Relaxed surfaces of Fe3Mn2GeSi2 (Cmcm)

Miller indices refer to the conventional cell with roughly a = 12.2 Å, b = 6.8 Å, c = 4.8 Å. A slab's termination, or an adsorbate's site, needn't be the most stable one. Unless it was free, the lattice is the bulk crystal's, which may come from another functional.

A (110) slab (12 Fe, 4 Ge, 8 Mn and 8 Si atoms, net moment 51.9 μB), relaxed in r2SCAN:
32
Lattice="4.724 0 0 0 6.8623 0 0 0 25.2702" pbc="T T F"
Ge 1.181 1.641 6.924
Si 3.543 4.575 7.107
Fe 2.367 6.538 7.714
Fe 4.719 6.538 7.714
Fe 3.543 2.227 7.82
Mn 1.181 4.046 7.956
Si 3.543 0.55 9.544
Mn 1.181 1.716 9.548
Mn 3.543 4.839 9.569
Si 1.181 5.928 9.636
Mn 3.543 2.438 11.054
Fe 1.181 4.095 11.092
Fe 2.364 6.818 11.567
Fe 4.722 6.818 11.567
Si 1.181 1.971 12.013
Ge 3.543 4.681 12.036
Ge 1.181 5.38 13.234
Si 3.543 1.227 13.257
Fe 0.002 3.242 13.704
Fe 2.36 3.242 13.704
Mn 1.181 0.76 14.216
Fe 3.543 5.965 14.179
Si 3.543 4.132 15.634
Mn 3.543 1.482 15.722
Si 1.181 2.648 15.727
Mn 1.181 5.221 15.701
Mn 3.543 6.015 17.315
Fe 1.181 0.971 17.451
Fe 0.005 3.523 17.557
Fe 2.357 3.523 17.557
Si 1.181 5.486 18.163
Ge 3.543 1.557 18.347

A (100) slab (12 Fe, 4 Ge, 8 Mn and 8 Si atoms, net moment 52.8 μB), relaxed in r2SCAN with the first 12 atoms held:
32
Lattice="4.724 0 0 0 7.0915 0 0 0 24.6673" pbc="T T F"
Mn 1.181 2.777 10.289
Mn 3.543 4.315 10.289
Ge 1.181 0.709 11.652
Fe 3.543 1.79 11.652
Fe 1.181 5.301 11.652
Ge 3.543 6.382 11.652
Mn 1.181 2.777 13.015
Mn 3.543 4.315 13.015
Fe 0 0 13.724
Fe 2.362 0 13.724
Si 3.543 2.078 13.98
Si 1.181 5.014 13.98
Mn 3.543 0.885 7.199
Mn 1.181 6.207 7.199
Si 1.181 1.485 7.823
Si 3.543 5.606 7.823
Fe 0 3.546 7.957
Fe 2.362 3.546 7.957
Si 3.543 2.099 9.348
Si 1.181 4.993 9.348
Fe 0 0 9.568
Fe 2.362 0 9.568
Si 1.181 1.444 15.186
Si 3.543 5.648 15.186
Fe 0 3.546 15.496
Fe 2.362 3.546 15.496
Mn 3.543 0.842 16.193
Mn 1.181 6.249 16.193
Fe 1.181 1.764 17.434
Fe 3.543 5.327 17.434
Ge 3.543 2.803 17.766
Ge 1.181 4.288 17.766

A (010) slab (18 Fe, 6 Ge, 12 Mn and 12 Si atoms, net moment 79.2 μB), relaxed in r2SCAN:
48
Lattice="4.724 0 0 0 11.7506 0 0 0 24.8827" pbc="T T F"
Si 3.543 2.335 7.519
Si 3.543 9.415 7.519
Fe 3.543 0 7.756
Ge 3.543 5.875 7.913
Mn 1.181 1.474 8.086
Mn 1.181 10.277 8.086
Fe 2.378 3.814 8.943
Fe 4.709 3.814 8.943
Fe 2.378 7.936 8.943
Fe 4.709 7.936 8.943
Ge 1.181 5.875 9.291
Mn 3.543 1.458 9.828
Mn 3.543 10.292 9.828
Fe 1.181 0 10.425
Si 1.181 2.365 10.362
Si 1.181 9.386 10.362
Fe 3.543 5.875 10.574
Si 3.543 3.596 11.038
Si 3.543 8.155 11.038
Mn 1.181 4.549 11.582
Mn 1.181 7.202 11.582
Ge 3.543 0 11.784
Fe 0 2.071 12.441
Fe 2.362 2.071 12.441
Fe 0 9.68 12.441
Fe 2.362 9.68 12.441
Ge 1.181 0 13.098
Mn 3.543 4.549 13.301
Mn 3.543 7.202 13.301
Si 1.181 3.596 13.844
Si 1.181 8.155 13.844
Fe 1.181 5.875 14.309
Fe 3.543 0 14.458
Si 3.543 2.365 14.521
Si 3.543 9.386 14.521
Mn 1.181 1.458 15.055
Mn 1.181 10.292 15.055
Ge 3.543 5.875 15.592
Fe 0.016 3.814 15.94
Fe 2.346 3.814 15.94
Fe 0.016 7.936 15.94
Fe 2.346 7.936 15.94
Mn 3.543 1.474 16.796
Mn 3.543 10.277 16.796
Ge 1.181 5.875 16.97
Fe 1.181 0 17.127
Si 1.181 2.335 17.364
Si 1.181 9.415 17.364

A (100) slab (24 Fe, 8 Ge, 16 Mn and 16 Si atoms, net moment 106 μB), relaxed in r2SCAN:
64
Lattice="4.724 0 0 0 14.1829 0 0 0 26.0306" pbc="T T F"
Ge 3.543 9.861 6.924
Ge 1.181 11.413 6.924
Fe 1.181 8.905 7.273
Fe 3.543 12.369 7.273
Mn 3.543 0.819 8.478
Mn 1.181 6.272 8.478
Mn 3.543 8 8.577
Mn 1.181 13.274 8.577
Si 1.181 1.475 9.147
Si 3.543 5.617 9.147
Fe 0 10.637 9.205
Fe 2.362 10.637 9.205
Fe 0 3.546 9.259
Fe 2.362 3.546 9.259
Si 1.181 8.523 9.487
Si 3.543 12.751 9.487
Si 3.543 2.115 10.662
Si 1.181 4.976 10.662
Si 3.543 9.176 10.727
Si 1.181 12.098 10.727
Fe 0.012 0.045 10.95
Fe 2.35 0.045 10.95
Fe 2.374 7.047 10.95
Fe 4.712 7.047 10.95
Mn 1.181 2.697 11.556
Mn 3.543 4.395 11.556
Mn 1.181 9.861 11.633
Mn 3.543 11.413 11.633
Ge 1.181 0.74 13.015
Fe 3.543 1.777 13.015
Fe 1.181 5.315 13.015
Ge 3.543 6.351 13.015
Ge 1.181 7.822 13.015
Fe 3.543 8.826 13.015
Fe 1.181 12.448 13.015
Ge 3.543 13.453 13.015
Mn 1.181 9.861 14.397
Mn 3.543 11.413 14.397
Mn 1.181 2.697 14.475
Mn 3.543 4.395 14.475
Fe 0.012 0.045 15.08
Fe 2.35 0.045 15.08
Fe 2.374 7.047 15.08
Fe 4.712 7.047 15.08
Si 3.543 9.176 15.304
Si 1.181 12.098 15.304
Si 3.543 2.115 15.369
Si 1.181 4.976 15.369
Si 1.181 8.523 16.544
Si 3.543 12.751 16.544
Fe 0 3.546 16.772
Fe 2.362 3.546 16.772
Fe 0 10.637 16.826
Fe 2.362 10.637 16.826
Si 1.181 1.475 16.884
Si 3.543 5.617 16.884
Mn 3.543 8 17.454
Mn 1.181 13.274 17.454
Mn 3.543 0.819 17.553
Mn 1.181 6.272 17.553
Fe 1.181 8.905 18.758
Fe 3.543 12.369 18.758
Ge 3.543 9.861 19.107
Ge 1.181 11.413 19.107
